Relaxed structures from a DFT study of CHCHC(C(C)(CH))CHCHC adsorbed on Ru(10-11)

They can include metastable forms and reference structures, such as a clean host or a free molecule. Learned potentials proposed many of the starting structures, and made any amorphous part.

A slab (C9H5Ru56), relaxed in rev-vdW-DF2 with the first 28 atoms held:
70
Lattice="9.7555 0 0 -4.8777 9.4871 0 0 0 25" pbc="T T F"
Ru 3.493 0 6
Ru 8.371 1.355 6
Ru 3.493 2.711 6
Ru -1.385 4.066 6
Ru 3.493 5.421 6
Ru -1.385 6.777 6
Ru 3.493 8.132 6
Ru 0.866 0 6.343
Ru 5.743 1.355 6.343
Ru 0.866 2.711 6.343
Ru 5.744 4.066 6.343
Ru 0.866 5.421 6.343
Ru 5.744 6.777 6.343
Ru 0.866 8.132 6.343
Ru 7.241 0 8.058
Ru 2.363 1.355 8.058
Ru 7.241 2.711 8.058
Ru 2.363 4.066 8.058
Ru -2.515 5.421 8.058
Ru 2.363 6.777 8.058
Ru -2.515 8.132 8.058
Ru 4.614 0 8.401
Ru -0.264 1.355 8.401
Ru 4.614 2.711 8.401
Ru -0.264 4.066 8.401
Ru 4.614 5.421 8.401
Ru -0.264 6.777 8.401
Ru 4.614 8.132 8.401
Ru 1.222 0.007 10.111
Ru 6.083 1.357 10.143
Ru 1.225 2.705 10.14
Ru 6.099 4.067 10.116
Ru 1.253 5.413 10.142
Ru 6.096 6.776 10.136
Ru 1.232 8.153 10.145
Ru -1.398 5.407 10.44
Ru 3.478 6.797 10.442
Ru 8.347 0.02 10.462
Ru 3.475 1.349 10.521
Ru 8.336 2.713 10.495
Ru 3.49 4.059 10.491
Ru -1.395 8.137 10.479
Ru 0.1 1.342 12.126
Ru 0.159 6.765 12.103
Ru 5.016 2.738 12.157
Ru 0.15 4.034 12.17
Ru 5.027 5.458 12.185
Ru 4.984 8.116 12.169
Ru 0.091 9.472 12.25
Ru 7.201 1.358 12.412
Ru 2.362 2.648 12.427
Ru 2.306 0.04 12.477
Ru 7.241 4.087 12.498
Ru 2.395 8.169 12.482
Ru 2.412 5.331 12.574
Ru -2.477 6.79 12.553
C 3.852 6.795 13.341
C -1.168 5.467 13.366
C -1.873 8.185 13.931
C 1.01 4.67 13.957
C 0.048 5.803 14.084
C -0.458 8.331 14.245
C 0.471 7.191 14.299
C 2.961 6.453 14.408
C 1.893 7.509 14.495
H -2.597 8.463 14.728
H 1.231 4.037 14.826
H -0.176 9.159 14.917
H 2.104 8.378 15.136
H 3.227 5.776 15.233

A slab (C9H5Ru56), relaxed in rev-vdW-DF2 with the first 28 atoms held:
70
Lattice="9.7555 0 0 -4.8777 9.4871 0 0 0 25" pbc="T T F"
Ru 3.493 0 6
Ru 8.371 1.355 6
Ru 3.493 2.711 6
Ru -1.385 4.066 6
Ru 3.493 5.421 6
Ru -1.385 6.777 6
Ru 3.493 8.132 6
Ru 0.866 0 6.343
Ru 5.743 1.355 6.343
Ru 0.866 2.711 6.343
Ru 5.744 4.066 6.343
Ru 0.866 5.421 6.343
Ru 5.744 6.777 6.343
Ru 0.866 8.132 6.343
Ru 7.241 0 8.058
Ru 2.363 1.355 8.058
Ru 7.241 2.711 8.058
Ru 2.363 4.066 8.058
Ru -2.515 5.421 8.058
Ru 2.363 6.777 8.058
Ru -2.515 8.132 8.058
Ru 4.614 0 8.401
Ru -0.264 1.355 8.401
Ru 4.614 2.711 8.401
Ru -0.264 4.066 8.401
Ru 4.614 5.421 8.401
Ru -0.264 6.777 8.401
Ru 4.614 8.132 8.401
Ru 1.203 0.013 10.121
Ru 6.122 1.371 10.141
Ru 1.217 2.711 10.128
Ru 6.096 4.078 10.141
Ru 6.087 6.781 10.122
Ru 1.233 8.123 10.136
Ru 1.201 5.426 10.16
Ru 3.488 1.362 10.454
Ru 8.348 2.714 10.487
Ru 3.465 4.057 10.492
Ru -1.415 5.432 10.479
Ru 3.46 6.774 10.484
Ru -1.401 8.122 10.464
Ru 3.462 9.482 10.466
Ru 0.148 4.051 12.14
Ru 4.979 5.468 12.123
Ru 0.128 6.734 12.142
Ru 0.096 9.441 12.138
Ru 0.159 1.309 12.218
Ru 5.013 8.158 12.155
Ru 4.996 2.78 12.258
Ru 7.245 4.161 12.448
Ru 2.337 5.388 12.421
Ru -2.563 6.781 12.407
Ru 2.345 2.698 12.489
Ru -2.484 9.465 12.529
Ru 7.316 1.42 12.552
Ru 2.388 8.075 12.573
C 3.867 1.421 13.342
C 8.654 0.055 13.373
C -1.072 8.624 13.808
C 6.247 2.847 13.873
C 4.528 0.365 14.135
H 6.614 3.827 14.345
H -0.927 7.694 14.383
C 5.959 0.416 14.454
C 3.305 8.734 14.475
C 6.634 1.687 14.604
C 1.883 8.69 14.7
H 3.975 8.067 15.025
H 1.469 7.894 15.323
H 7.434 1.745 15.351

A slab (C9H5Ru56), relaxed in rev-vdW-DF2 with the first 28 atoms held:
70
Lattice="9.7555 0 0 -4.8777 9.4871 0 0 0 25" pbc="T T F"
Ru 3.493 0 6
Ru 8.371 1.355 6
Ru 3.493 2.711 6
Ru -1.385 4.066 6
Ru 3.493 5.421 6
Ru -1.385 6.777 6
Ru 3.493 8.132 6
Ru 0.866 0 6.343
Ru 5.743 1.355 6.343
Ru 0.866 2.711 6.343
Ru 5.744 4.066 6.343
Ru 0.866 5.421 6.343
Ru 5.744 6.777 6.343
Ru 0.866 8.132 6.343
Ru 7.241 0 8.058
Ru 2.363 1.355 8.058
Ru 7.241 2.711 8.058
Ru 2.363 4.066 8.058
Ru -2.515 5.421 8.058
Ru 2.363 6.777 8.058
Ru -2.515 8.132 8.058
Ru 4.614 0 8.401
Ru -0.264 1.355 8.401
Ru 4.614 2.711 8.401
Ru -0.264 4.066 8.401
Ru 4.614 5.421 8.401
Ru -0.264 6.777 8.401
Ru 4.614 8.132 8.401
Ru 1.255 0.01 10.141
Ru 6.09 1.353 10.133
Ru 1.237 2.73 10.132
Ru 1.219 5.444 10.139
Ru 1.217 8.131 10.109
Ru 6.104 4.064 10.155
Ru 6.121 6.763 10.178
Ru 8.356 0.018 10.448
Ru 8.368 2.678 10.426
Ru 3.475 1.37 10.48
Ru 3.497 4.103 10.522
Ru -1.417 5.4 10.456
Ru 3.499 6.776 10.499
Ru -1.4 8.131 10.451
Ru 0.115 4.092 12.115
Ru 0.095 6.797 12.113
Ru 5.023 8.175 12.119
Ru 0.132 9.47 12.12
Ru 0.158 1.406 12.162
Ru 4.976 2.654 12.152
Ru 2.355 2.786 12.419
Ru 5.029 5.458 12.373
Ru 2.408 0.09 12.487
Ru 7.258 1.373 12.49
Ru 7.229 3.948 12.453
Ru 2.328 5.391 12.476
Ru 2.338 8.15 12.526
Ru -2.408 6.884 12.621
C 3.661 9.482 13.353
C 6.563 5.245 13.717
C 1.047 0.713 13.936
C 2.86 6.777 13.948
C 4.868 9.141 14.075
C 4.259 6.617 14.301
C 5.211 7.743 14.314
C -2.652 6.128 14.688
H 2.124 6.533 14.739
C -3.154 7.458 14.694
H 1.306 1.344 14.798
H 4.468 5.867 15.076
H -2.611 8.225 15.25
H -1.773 5.851 15.279

A slab (C9H5Ru56), relaxed in rev-vdW-DF2 with the first 28 atoms held:
70
Lattice="9.7555 0 0 -4.8777 9.4871 0 0 0 25" pbc="T T F"
Ru 3.493 0 6
Ru 8.371 1.355 6
Ru 3.493 2.711 6
Ru -1.385 4.066 6
Ru 3.493 5.421 6
Ru -1.385 6.777 6
Ru 3.493 8.132 6
Ru 0.866 0 6.343
Ru 5.743 1.355 6.343
Ru 0.866 2.711 6.343
Ru 5.744 4.066 6.343
Ru 0.866 5.421 6.343
Ru 5.744 6.777 6.343
Ru 0.866 8.132 6.343
Ru 7.241 0 8.058
Ru 2.363 1.355 8.058
Ru 7.241 2.711 8.058
Ru 2.363 4.066 8.058
Ru -2.515 5.421 8.058
Ru 2.363 6.777 8.058
Ru -2.515 8.132 8.058
Ru 4.614 0 8.401
Ru -0.264 1.355 8.401
Ru 4.614 2.711 8.401
Ru -0.264 4.066 8.401
Ru 4.614 5.421 8.401
Ru -0.264 6.777 8.401
Ru 4.614 8.132 8.401
Ru 1.195 2.705 10.121
Ru 6.089 4.074 10.133
Ru 1.217 5.413 10.124
Ru 6.097 6.792 10.15
Ru 1.253 8.137 10.124
Ru -3.649 9.484 10.132
Ru 6.118 1.354 10.198
Ru 8.366 0.018 10.442
Ru 3.489 1.341 10.473
Ru 8.325 2.715 10.489
Ru 3.469 4.071 10.486
Ru -1.421 5.429 10.475
Ru 3.474 6.765 10.477
Ru -1.384 8.158 10.472
Ru 0.144 1.349 12.111
Ru 0.077 4.04 12.127
Ru 5.011 5.451 12.145
Ru 0.143 6.721 12.133
Ru 5.011 8.126 12.118
Ru 4.984 2.739 12.204
Ru 5.008 0.087 12.328
Ru 2.308 2.77 12.407
Ru 7.184 4.078 12.423
Ru 2.336 5.374 12.42
Ru -2.493 6.761 12.511
Ru 2.425 8.031 12.505
Ru -2.492 9.472 12.519
Ru 7.322 1.384 12.577
C 3.604 1.537 13.324
C -1.096 8.039 13.398
C 1.174 7.124 13.886
C 3.076 9.33 13.949
C 0.186 8.223 14.097
H 4.083 9.374 14.39
C 5.501 0.067 14.559
C 6.897 0.485 14.653
H 1.437 6.489 14.747
C 3.608 1.55 14.782
H 2.855 2.134 15.323
C 4.556 0.83 15.397
H 7.125 1.205 15.45
H 4.678 0.788 16.484

A slab (C9H5Ru56), relaxed in rev-vdW-DF2 with the first 28 atoms held:
70
Lattice="9.7555 0 0 -4.8777 9.4871 0 0 0 25" pbc="T T F"
Ru 3.493 0 6
Ru 8.371 1.355 6
Ru 3.493 2.711 6
Ru -1.385 4.066 6
Ru 3.493 5.421 6
Ru -1.385 6.777 6
Ru 3.493 8.132 6
Ru 0.866 0 6.343
Ru 5.743 1.355 6.343
Ru 0.866 2.711 6.343
Ru 5.744 4.066 6.343
Ru 0.866 5.421 6.343
Ru 5.744 6.777 6.343
Ru 0.866 8.132 6.343
Ru 7.241 0 8.058
Ru 2.363 1.355 8.058
Ru 7.241 2.711 8.058
Ru 2.363 4.066 8.058
Ru -2.515 5.421 8.058
Ru 2.363 6.777 8.058
Ru -2.515 8.132 8.058
Ru 4.614 0 8.401
Ru -0.264 1.355 8.401
Ru 4.614 2.711 8.401
Ru -0.264 4.066 8.401
Ru 4.614 5.421 8.401
Ru -0.264 6.777 8.401
Ru 4.614 8.132 8.401
Ru 1.267 0.008 10.144
Ru 6.105 1.351 10.123
Ru 6.103 6.773 10.134
Ru 1.222 8.147 10.139
Ru 1.238 2.714 10.166
Ru 6.103 4.066 10.172
Ru 1.213 5.416 10.156
Ru 3.511 9.474 10.436
Ru 3.503 1.383 10.458
Ru -1.39 2.704 10.47
Ru 3.477 4.065 10.499
Ru -1.395 5.448 10.459
Ru 3.457 6.779 10.481
Ru -1.401 8.124 10.479
Ru 0.113 4.109 12.135
Ru 4.977 5.421 12.133
Ru 0.131 6.795 12.138
Ru 0.122 9.468 12.114
Ru 0.119 1.389 12.204
Ru 5.005 2.721 12.162
Ru 5.041 8.104 12.154
Ru 2.331 5.436 12.424
Ru -2.516 6.721 12.423
Ru 7.211 1.296 12.517
Ru 2.39 2.758 12.533
Ru 7.209 4.14 12.491
Ru 2.373 8.113 12.498
Ru -2.474 9.423 12.553
C 3.701 9.473 13.365
C 7.278 2.713 13.801
C -3.819 8.688 13.941
C 2.863 1.309 14.022
C 0.044 0.278 14.091
H 3.843 1.342 14.517
C 0.376 1.669 14.475
C 1.793 2.046 14.601
H -3.564 8.06 14.806
C 7.914 2.846 15.07
C -0.552 2.459 15.298
H 2.017 2.804 15.364
H 7.391 3.397 15.86
H -0.104 2.806 16.238
